Relaxed crystal structures

Ca6Sn2ON (Fm-3m), relaxed in r2SCAN:
{"group": "Fm-3m", "cell": {"a": 9.696}, "sites": [["Ca", "24e", 0.2522, 0, 0], ["Sn", "8c", 0.25, 0.25, 0.25], ["O", "4a", 0, 0, 0], ["N", "4b", 0.5, 0.5, 0.5]]}

Ca6SnSbO2 (Fm-3m), relaxed in r2SCAN:
{"group": "Fm-3m", "cell": {"a": 9.604}, "sites": [["Ca", "24d", 0, 0.25, 0.25], ["Sn", "4a", 0, 0, 0], ["Sb", "4b", 0.5, 0.5, 0.5], ["O", "8c", 0.25, 0.25, 0.25]]}

Ca3PbO (Pm-3m), relaxed in PBEsol:
{"group": "Pm-3m", "cell": {"a": 4.8}, "sites": [["Ca", "3c", 0, 0.5, 0.5], ["Pb", "1a", 0, 0, 0], ["O", "1b", 0.5, 0.5, 0.5]]}

Ca4LaO5 (I4/m), relaxed in r2SCAN:
{"group": "I4/m", "cell": {"a": 7.716, "c": 4.885}, "sites": [["La", "2a", 0, 0, 0], ["Ca", "8h", 0.1964, 0.4005, 0], ["O", "2b", 0, 0, 0.5], ["O", "8h", 0.3058, 0.1031, 0]]}

Ca4LaO5 (I4/mmm), relaxed in r2SCAN:
{"group": "I4/mmm", "cell": {"a": 3.464, "c": 24.385}, "sites": [["La", "2a", 0, 0, 0], ["O", "2b", 0, 0, 0.5], ["O", "4e", 0, 0, 0.1045], ["Ca", "4e", 0, 0, 0.2015], ["O", "4e", 0, 0, 0.2989], ["Ca", "4e", 0, 0, 0.3954]]}

Ca2GaON (P4/nmm), relaxed in r2SCAN:
{"group": "P4/nmm", "origin": 2, "cell": {"a": 3.492, "c": 12.28}, "sites": [["Ga", "2c", 0.25, 0.25, 0.051], ["N", "2c", 0.25, 0.25, 0.2013], ["Ca", "2c", 0.25, 0.25, 0.4034], ["O", "2c", 0.25, 0.25, 0.5948], ["Ca", "2c", 0.25, 0.25, 0.7845]]}

Ca6InSbO2 (Fm-3m), relaxed in r2SCAN:
{"group": "Fm-3m", "cell": {"a": 9.643}, "sites": [["Ca", "24d", 0, 0.25, 0.25], ["In", "4a", 0, 0, 0], ["Sb", "4b", 0.5, 0.5, 0.5], ["O", "8c", 0.25, 0.25, 0.25]]}

Ca6GaSbO2 (Fm-3m), relaxed in r2SCAN:
{"group": "Fm-3m", "cell": {"a": 9.551}, "sites": [["Ca", "24d", 0, 0.25, 0.25], ["Ga", "4a", 0, 0, 0], ["Sb", "4b", 0.5, 0.5, 0.5], ["O", "8c", 0.25, 0.25, 0.25]]}

Ca6GaAsO2 (Fm-3m), relaxed in r2SCAN:
{"group": "Fm-3m", "cell": {"a": 9.431}, "sites": [["Ca", "24d", 0, 0.25, 0.25], ["Ga", "4a", 0, 0, 0], ["As", "4b", 0.5, 0.5, 0.5], ["O", "8c", 0.25, 0.25, 0.25]]}

Ca6InAsO2 (Fm-3m), relaxed in r2SCAN:
{"group": "Fm-3m", "cell": {"a": 9.531}, "sites": [["Ca", "24d", 0, 0.25, 0.25], ["In", "4a", 0, 0, 0], ["As", "4b", 0.5, 0.5, 0.5], ["O", "8c", 0.25, 0.25, 0.25]]}

Ca6GaBiO2 (Fm-3m), relaxed in r2SCAN:
{"group": "Fm-3m", "cell": {"a": 9.601}, "sites": [["Ca", "24d", 0, 0.25, 0.25], ["Ga", "4a", 0, 0, 0], ["Bi", "4b", 0.5, 0.5, 0.5], ["O", "8c", 0.25, 0.25, 0.25]]}

Ca6AlSbO2 (Fm-3m), relaxed in r2SCAN:
{"group": "Fm-3m", "cell": {"a": 9.606}, "sites": [["Ca", "24d", 0, 0.25, 0.25], ["Al", "4a", 0, 0, 0], ["Sb", "4b", 0.5, 0.5, 0.5], ["O", "8c", 0.25, 0.25, 0.25]]}

Ca6AlSbO2 (P4/mmm), relaxed in r2SCAN:
{"group": "P4/mmm", "cell": {"a": 6.804, "c": 4.79}, "sites": [["Al", "1a", 0, 0, 0], ["Sb", "1c", 0.5, 0.5, 0], ["O", "2e", 0, 0.5, 0.5], ["Ca", "2f", 0, 0.5, 0], ["Ca", "4k", 0.2422, 0.2422, 0.5]]}

Ca6AlSbO2 (P4/mmm), relaxed in r2SCAN:
{"group": "P4/mmm", "cell": {"a": 4.794, "c": 9.65}, "sites": [["Al", "1a", 0, 0, 0], ["Sb", "1b", 0, 0, 0.5], ["Ca", "1c", 0.5, 0.5, 0], ["Ca", "1d", 0.5, 0.5, 0.5], ["Ca", "4i", 0, 0.5, 0.239], ["O", "2h", 0.5, 0.5, 0.2572]]}
